Relaxed structures from a DFT study of acetic acid adsorbed on a free sheet of graphene

They can include metastable forms and reference structures, such as a clean host or a free molecule. Learned potentials proposed many of the starting structures, and made any amorphous part.

A slab (C52H4O2), relaxed in r2SCAN+rVV10 with the first atom held:
58
Lattice="12.2736 0 0 -6.1368 10.6293 0 0 0 21" pbc="T T F"
C 0 0 5.001
C 2.454 0.001 4.979
C 4.909 0 4.963
C 7.364 -0.001 4.982
C 9.819 0 4.999
C 0 1.417 4.998
C 2.455 1.417 4.976
C 4.908 1.417 4.963
C 7.364 1.416 4.984
C 9.819 1.417 4.999
C -1.227 2.125 5
C 1.228 2.125 4.989
C 3.681 2.125 4.968
C 6.136 2.125 4.977
C 8.591 2.125 4.994
C -1.227 3.542 4.998
C 1.228 3.542 4.991
C 3.681 3.542 4.981
C 6.136 3.543 4.988
C 8.591 3.542 4.996
C -2.455 4.251 4.997
C 0 4.251 4.995
C 2.454 4.251 4.988
C 4.908 4.251 4.988
C 7.364 4.251 4.995
C -2.455 5.668 4.995
C 0 5.668 4.993
C 2.455 5.668 4.993
C 4.909 5.668 4.995
C 7.364 5.669 4.997
C -3.682 6.377 4.995
C -1.228 6.377 4.991
C 1.227 6.377 4.992
C 3.682 6.377 4.995
C 6.136 6.377 4.998
C -3.682 7.795 4.991
C -1.228 7.794 4.981
C 1.228 7.794 4.989
C 3.682 7.794 4.997
C 6.137 7.795 5
C -4.91 8.504 4.996
C -2.455 8.503 4.979
C 0 8.503 4.98
C 2.455 8.503 4.993
C 4.909 8.503 5.001
C -4.909 9.921 4.993
C -2.455 9.921 4.97
C 0 9.921 4.972
C 2.454 9.92 4.992
C 4.909 9.92 5.002
H -1.021 8.965 7.71
O 3.684 1.15 8.008
H 5.893 1.692 7.97
C 4.585 0.361 8.142
O 5.887 0.735 8.122
H -2.725 9.22 8.197
C -1.694 9.518 8.365
H -1.41 9.284 9.393

A slab (C52H4O2), relaxed in r2SCAN+rVV10 with the first atom held:
58
Lattice="12.2736 0 0 -6.1368 10.6293 0 0 0 21" pbc="T T F"
C 0 0 5.001
C 2.456 0.001 5.039
C 9.82 0 5.024
C 0.001 1.417 5.01
C 2.456 1.418 5.041
C 9.82 1.417 5.029
C -1.227 2.126 5.022
C 1.228 2.126 5.029
C 8.593 2.126 5.05
C -1.226 3.543 5.039
C 1.229 3.543 5.044
C 0.001 4.252 5.047
C 3.683 7.796 5.048
C 6.137 7.795 5.043
C -4.909 8.504 5.041
C 4.91 8.505 5.032
C -4.909 9.921 5.024
C 2.457 9.921 5.044
C 4.91 9.921 5.011
C 4.911 0.001 5.062
C 7.366 0 5.056
C 4.911 1.418 5.063
C 7.366 1.417 5.058
C 3.683 2.126 5.057
C 6.138 2.126 5.065
C 3.683 3.543 5.061
C 6.138 3.543 5.066
C 8.593 3.543 5.058
C -2.454 4.252 5.054
C 2.456 4.252 5.058
C 4.91 4.252 5.066
C 7.365 4.252 5.065
C -2.454 5.669 5.062
C 0.001 5.669 5.06
C 2.456 5.67 5.061
C 4.91 5.669 5.061
C 7.365 5.669 5.063
C -3.681 6.378 5.063
C -1.226 6.378 5.063
C 1.229 6.378 5.062
C 3.683 6.378 5.059
C 6.138 6.378 5.058
C -3.681 7.795 5.056
C -1.226 7.795 5.065
C 1.229 7.796 5.061
C -2.454 8.504 5.06
C 0.001 8.504 5.064
C 2.456 8.504 5.051
C -2.454 9.921 5.056
C 0.002 9.921 5.063
H 0.194 3.048 7.774
O 10.998 0.248 8.045
H -5.21 10.311 8.026
O 0.93 0.639 8.179
C -0.368 1.027 8.189
H -1.521 2.81 8.23
C -0.497 2.5 8.415
H -0.229 2.725 9.45

A slab (C52H4O2), relaxed in r2SCAN+rVV10 with the first atom held:
58
Lattice="12.2736 0 0 -6.1368 10.6293 0 0 0 21" pbc="T T F"
C 0 0 5.001
C 2.455 0 4.99
C 4.91 0 4.974
C 7.364 0 4.976
C 9.819 0 4.992
C 0 1.417 4.998
C 2.455 1.417 4.992
C 4.91 1.418 4.984
C 7.364 1.417 4.985
C 9.819 1.417 4.995
C -1.227 2.126 4.997
C 1.227 2.126 4.995
C 3.682 2.126 4.99
C 6.137 2.126 4.987
C 8.592 2.126 4.992
C -1.227 3.543 4.992
C 1.227 3.543 4.989
C 3.682 3.543 4.99
C 6.137 3.543 4.992
C 8.592 3.543 4.993
C -2.454 4.252 4.991
C 0 4.253 4.985
C 2.454 4.252 4.987
C 4.909 4.252 4.992
C 7.364 4.252 4.994
C -2.454 5.669 4.986
C 0 5.669 4.972
C 2.454 5.669 4.979
C 4.909 5.669 4.992
C 7.365 5.669 4.995
C -3.682 6.377 4.99
C -1.226 6.377 4.973
C 1.227 6.377 4.966
C 3.682 6.377 4.986
C 6.137 6.377 4.995
C -3.682 7.795 4.988
C -1.227 7.794 4.965
C 1.227 7.794 4.959
C 3.682 7.794 4.986
C 6.137 7.795 4.997
C -4.909 8.503 4.995
C -2.454 8.503 4.975
C 0 8.503 4.958
C 2.454 8.503 4.974
C 4.91 8.503 4.995
C -4.909 9.921 4.997
C -2.455 9.92 4.978
C 0.001 9.921 4.966
C 2.454 9.921 4.98
C 4.909 9.921 4.997
H -1.296 9.624 7.703
O 0.36 6.935 8.008
H 1.973 8.54 7.962
C 0.156 8.116 8.138
O 1.153 9.033 8.113
H -1.967 8.037 8.192
C -1.175 8.762 8.36
H -1.226 9.128 9.387

A slab (C52H4O2), relaxed in r2SCAN+rVV10 with the first atom held:
58
Lattice="12.2736 0 0 -6.1368 10.6293 0 0 0 21" pbc="T T F"
C 0 0 5.001
C 2.455 0 5.005
C 4.91 0 5.012
C 7.365 -0.001 5.013
C 9.82 -0.001 5.006
C 0 1.417 4.989
C 2.455 1.417 5.001
C 4.91 1.417 5.012
C 7.365 1.417 5.012
C 9.82 1.417 4.998
C -1.227 2.127 4.985
C 1.228 2.126 4.993
C 3.682 2.126 5.009
C 6.137 2.126 5.013
C 8.592 2.126 5.006
C -1.226 3.543 4.987
C 1.227 3.543 4.996
C 3.682 3.543 5.01
C 6.137 3.543 5.013
C 8.593 3.543 5.005
C -2.453 4.251 4.998
C 0 4.251 4.993
C 2.454 4.251 5.006
C 4.91 4.252 5.014
C 7.365 4.252 5.011
C -2.454 5.668 5.005
C 0 5.668 5.003
C 2.455 5.669 5.01
C 4.91 5.669 5.014
C 7.365 5.669 5.012
C -3.681 6.377 5.01
C -1.227 6.377 5.006
C 1.227 6.377 5.009
C 3.682 6.377 5.014
C 6.137 6.377 5.014
C -3.682 7.794 5.012
C -1.227 7.794 5.011
C 1.228 7.794 5.012
C 3.683 7.794 5.014
C 6.137 7.794 5.014
C -4.909 8.503 5.012
C -2.454 8.503 5.012
C 0 8.503 5.012
C 2.455 8.503 5.014
C 4.91 8.503 5.013
C -4.909 9.92 5.006
C -2.454 9.92 5.011
C 0.001 9.92 5.013
C 2.455 9.92 5.012
C 4.91 9.92 5.007
H 1.288 0.364 7.735
H 10.281 1.418 7.993
O -0.392 3.035 8.032
O 11.106 0.932 8.147
C -0.178 1.857 8.168
H 1.942 1.955 8.23
C 1.158 1.223 8.394
H 1.208 0.855 9.42

A slab (C50), relaxed in r2SCAN+rVV10 with the first atom held:
50
Lattice="12.2736 0 0 -6.1368 10.6293 0 0 0 17" pbc="T T F"
C 0 0 5.001
C 2.455 0 5.003
C 4.909 0 5.004
C 7.364 0.001 5.004
C 9.819 0 5.003
C 0 1.417 5.002
C 2.455 1.417 5.003
C 4.91 1.418 5.004
C 7.364 1.418 5.005
C 9.819 1.418 5.003
C -1.227 2.126 5.003
C 1.227 2.126 5.003
C 3.682 2.126 5.004
C 6.137 2.126 5.005
C 8.592 2.126 5.004
C -1.227 3.543 5.004
C 1.227 3.543 5.004
C 3.682 3.543 5.005
C 6.137 3.543 5.005
C 8.592 3.543 5.005
C -2.455 4.252 5.005
C 0 4.252 5.004
C 2.455 4.252 5.005
C 4.909 4.252 5.005
C 7.364 4.252 5.005
C -2.454 5.669 5.005
C 0 5.669 5.005
C 2.455 5.669 5.005
C 4.91 5.669 5.005
C 7.364 5.669 5.005
C -3.682 6.378 5.005
C -1.227 6.378 5.005
C 1.227 6.378 5.005
C 3.682 6.378 5.005
C 6.137 6.378 5.004
C -3.682 7.795 5.004
C -1.227 7.795 5.005
C 1.228 7.795 5.005
C 3.682 7.795 5.004
C 6.137 7.795 5.003
C -4.909 8.504 5.003
C -2.455 8.504 5.004
C 0 8.504 5.005
C 2.455 8.504 5.004
C 4.91 8.504 5.003
C -4.909 9.921 5.002
C -2.455 9.921 5.004
C 0 9.921 5.005
C 2.455 9.921 5.004
C 4.909 9.921 5.002
